Relaxed crystal structures

Ti3MoN4 (Pm-3m), relaxed in r2SCAN:
{"group": "Pm-3m", "cell": {"a": 4.254}, "sites": [["Ti", "3c", 0, 0.5, 0.5], ["Mo", "1a", 0, 0, 0], ["N", "1b", 0.5, 0.5, 0.5], ["N", "3d", 0.5, 0, 0]]}

LaHf3N4 (P63/mmc), relaxed in r2SCAN:
{"group": "P6_3/mmc", "cell": {"a": 3.258, "c": 22.498}, "sites": [["La", "2c", "1/3", "2/3", 0.25], ["Hf", "2a", 0, 0, 0], ["Hf", "4f", "1/3", "2/3", 0.6172], ["N", "4e", 0, 0, 0.1674], ["N", "4f", "1/3", "2/3", 0.0573]]}

MgHf3N4 (Pm-3m), relaxed in r2SCAN:
{"group": "Pm-3m", "cell": {"a": 4.486}, "sites": [["Mg", "1a", 0, 0, 0], ["Hf", "3c", 0, 0.5, 0.5], ["N", "1b", 0.5, 0.5, 0.5], ["N", "3d", 0.5, 0, 0]]}

MgHf3N4 (I4/mmm), relaxed in r2SCAN:
{"group": "I4/mmm", "cell": {"a": 4.477, "c": 8.999}, "sites": [["Mg", "2a", 0, 0, 0], ["Hf", "2b", 0, 0, 0.5], ["Hf", "4d", 0, 0.5, 0.25], ["N", "4c", 0, 0.5, 0], ["N", "4e", 0, 0, 0.2468]]}

HfZr3N4 (R-3m), relaxed in r2SCAN:
{"group": "R-3m", "cell": {"a": 3.231, "c": 31.705}, "sites": [["Hf", "3a", 0, 0, 0], ["Zr", "3b", 0, 0, 0.5], ["Zr", "6c", 0, 0, 0.2501], ["N", "6c", 0, 0, 0.1249], ["N", "6c", 0, 0, 0.3733]]}

HfZr3N4 (Pm-3m), relaxed in r2SCAN:
{"group": "Pm-3m", "cell": {"a": 4.571}, "sites": [["Zr", "3c", 0, 0.5, 0.5], ["Hf", "1a", 0, 0, 0], ["N", "1b", 0.5, 0.5, 0.5], ["N", "3d", 0.5, 0, 0]]}

HfZr3N4 (R-3m), relaxed in PBEsol:
{"group": "R-3m", "cell": {"a": 3.209, "c": 31.476}, "sites": [["Hf", "3a", 0, 0, 0], ["Zr", "3b", 0, 0, 0.5], ["Zr", "6c", 0, 0, 0.2501], ["N", "6c", 0, 0, 0.1249], ["N", "6c", 0, 0, 0.3736]]}

Hf3ZrN4 (P63/mmc), relaxed in r2SCAN:
{"group": "P6_3/mmc", "cell": {"a": 3.194, "c": 21.244}, "sites": [["Hf", "2a", 0, 0, 0], ["Hf", "4f", "1/3", "2/3", 0.6236], ["Zr", "2c", "1/3", "2/3", 0.25], ["N", "4e", 0, 0, 0.1822], ["N", "4f", "1/3", "2/3", 0.063]]}
